Relaxed crystal structures

Y(OH)2Cl (P21/m), relaxed in r2SCAN+rVV10:
{"group": "P2_1/m", "cell": {"a": 6.14, "b": 3.624, "c": 6.593, "beta": 107.74}, "sites": [["Y", "2e", 0.2106, 0.25, 0.3842], ["O", "2e", 0.0527, 0.25, 0.6623], ["O", "2e", 0.6033, 0.25, 0.4101], ["H", "2e", 0.1551, 0.25, 0.8067], ["H", "2e", 0.6221, 0.25, 0.2695], ["Cl", "2e", 0.7339, 0.25, 0.9318]]}

Y2(OH)3F3 (P-6), relaxed in r2SCAN+rVV10:
{"group": "P-6", "cell": {"a": 6.037, "c": 3.527}, "sites": [["Y", "1c", "1/3", "2/3", 0], ["Y", "1f", "2/3", "1/3", 0.5], ["O", "3j", 0.3918, 0.3093, 0], ["H", "3j", 0.2405, 0.1434, 0], ["F", "3k", 0.5976, 0.6851, 0.5]]}

YPO4·H2O (P32), relaxed in r2SCAN+rVV10:
{"group": "P3_2", "cell": {"a": 6.895, "c": 6.384}, "sites": [["Y", "3a", 0.4721, 0.0174, 0], ["P", "3a", 0.4328, -0.0138, 0.4784], ["O", "3a", 0.4021, 0.141, 0.323], ["O", "3a", 0.5284, 0.8696, 0.3397], ["O", "3a", 0.2089, 0.8157, 0.5741], ["O", "3a", 0.5883, 0.1297, 0.6567], ["O", "3a", 0.1516, 0.052, -0.0562], ["H", "3a", 0.1788, 0.1848, 0.0223], ["H", "3a", 1.0235, 0.9323, 0.0185]]}

Y(OH)F2·H2O (Pnma), relaxed in r2SCAN+rVV10:
{"group": "Pnma", "cell": {"a": 6.082, "b": 3.578, "c": 13.215}, "sites": [["Y", "4c", 0.7471, 0.25, 0.0592], ["F", "4c", 0.6188, 0.75, 0.1583], ["F", "4c", 0.0054, 0.75, 0.0709], ["O", "4c", 0.362, 0.25, 0.0452], ["O", "4c", 0.9151, 0.25, 0.2234], ["H", "4c", 0.2873, 0.25, 0.1097], ["H", "8d", 0.9915, 0.4652, 0.2519]]}

Y(OH)F2·H2O (Pnma), relaxed in r2SCAN+rVV10:
{"group": "Pnma", "cell": {"a": 5.858, "b": 3.59, "c": 13.485}, "sites": [["Y", "4c", 0.751, 0.25, 0.0646], ["F", "4c", 0.576, 0.75, 0.1551], ["O", "4c", 0.0119, 0.75, 0.0767], ["F", "4c", 0.3631, 0.25, 0.0345], ["O", "4c", 0.8582, 0.25, 0.2346], ["H", "4c", 0.1113, 0.75, 0.1336], ["H", "8d", 0.9309, 0.4617, 0.2674]]}

Y2(OH)2F4·3H2O (C2/m), relaxed in r2SCAN+rVV10:
{"group": "C2/m", "cell": {"a": 14.72, "b": 3.558, "c": 13.506, "beta": 101.08}, "sites": [["Y", "4i", 0.24, 0, 0.8722], ["Y", "4i", 0.4619, 0, 0.2986], ["F", "4i", 0.2895, 0.5, 0.7816], ["F", "4i", 0.3048, 0.5, 0.9766], ["F", "4i", 0.511, 0.5, 0.2064], ["F", "4i", 0.526, 0.5, 0.4034], ["O", "4i", 0.3668, 0, 0.1373], ["O", "4i", 0.3555, 0.5, 0.2871], ["O", "4i", 0.4099, 0, 0.9057], ["O", "4i", 0.6307, 0, 0.3274], ["O", "4i", 0.396, 0, 0.4512], ["H", "4i", 0.3964, 0, 0.0794], ["H", "4i", 0.322, 0.5, 0.3417], ["H", "8j", 0.4365, 0.2146, 0.8765], ["H", "8j", 0.6556, 0.2154, 0.2969], ["H", "8j", 0.4137, 0.212, 0.4967]]}

Y(OH)2F (P21/m), relaxed in r2SCAN+rVV10:
{"group": "P2_1/m", "cell": {"a": 6.162, "b": 3.545, "c": 6.037, "beta": 120.93}, "sites": [["Y", "2e", 0.3265, 0.25, 0.6583], ["O", "2e", 0.3922, 0.25, 0.3034], ["O", "2e", 0.9211, 0.25, 0.6115], ["H", "2e", 0.2535, 0.25, 0.1275], ["H", "2e", 0.8923, 0.25, 0.7536], ["F", "2e", 0.6799, 0.25, 0.081]]}

Y(OH)F2·H2O (Pnma), relaxed in r2SCAN+rVV10:
{"group": "Pnma", "cell": {"a": 5.481, "b": 3.58, "c": 14.561}, "sites": [["Y", "4c", 0.7561, 0.25, 0.0695], ["O", "4c", 0.5738, 0.75, 0.1571], ["F", "4c", 0.0219, 0.75, 0.0664], ["F", "4c", 0.3589, 0.25, 0.029], ["O", "4c", 0.9861, 0.25, 0.2047], ["H", "4c", 0.4042, 0.75, 0.1382], ["H", "8d", 1.0183, 0.4636, 0.2455]]}

Y(OH)F2·H2O (P21/c), relaxed in r2SCAN+rVV10:
{"group": "P2_1/c", "cell": {"a": 7.158, "b": 14.439, "c": 5.597, "beta": 90.02}, "sites": [["Y", "4e", 0.1248, 0.0669, 0.7569], ["Y", "4e", 0.6243, 0.0682, 0.7533], ["O", "4e", 0.3741, 0.1565, 0.5694], ["F", "4e", 0.8752, 0.1539, 0.5786], ["F", "4e", 0.378, 0.0694, 0.0176], ["O", "4e", 0.8721, 0.0689, 0.0203], ["F", "4e", 0.1284, 0.028, 0.362], ["F", "4e", 0.6216, 0.031, 0.3598], ["O", "4e", 0.1256, 0.211, 0.9554], ["O", "4e", 0.6248, 0.2137, 0.9423], ["H", "4e", 0.3728, 0.1347, 0.4057], ["H", "4e", 0.869, 0.118, 0.1367], ["H", "4e", 0.02, 0.2526, 0.9755], ["H", "4e", 0.2321, 0.2501, 1.0061], ["H", "4e", 0.5183, 0.2514, 0.9991], ["H", "4e", 0.7308, 0.2547, 0.9669]]}

Y(OH)F2·H2O (C2/m), relaxed in r2SCAN+rVV10:
{"group": "C2/m", "cell": {"a": 15.039, "b": 3.563, "c": 5.985, "beta": 112.94}, "sites": [["Y", "4i", 0.3078, 0, 0.3085], ["F", "4i", 0.4059, 0.5, 0.5292], ["F", "4i", 0.3159, 0.5, 0.0606], ["O", "4i", 0.2944, 0, 0.6815], ["O", "4i", 0.4542, 0, 0.218], ["H", "4i", 0.3529, 0, 0.8272], ["H", "8j", 0.4965, 0.2148, 0.2834]]}

Y(OH)F2·H2O (Pbcm), relaxed in r2SCAN+rVV10:
{"group": "Pbcm", "cell": {"a": 7.012, "b": 12.339, "c": 7.131}, "sites": [["Y", "4c", 0.0931, 0.25, 0], ["Y", "4d", 0.0865, 0.5222, 0.25], ["O", "4c", 0.427, 0.25, 0], ["O", "4d", 0.4144, 0.5414, 0.25], ["O", "8e", 0.0846, 0.5911, 0.5459], ["H", "4d", 0.4948, 0.4742, 0.25], ["H", "4d", 0.4982, 0.1021, 0.25], ["H", "8e", 0.2044, 0.613, 0.6058], ["H", "8e", 0.4943, 0.7082, 0.5886], ["F", "4d", 0.1109, 0.7198, 0.25], ["F", "4d", 0.187, 0.1239, 0.25], ["F", "4d", 0.2121, 0.3497, 0.25], ["F", "4d", 0.3944, 0.8684, 0.25]]}
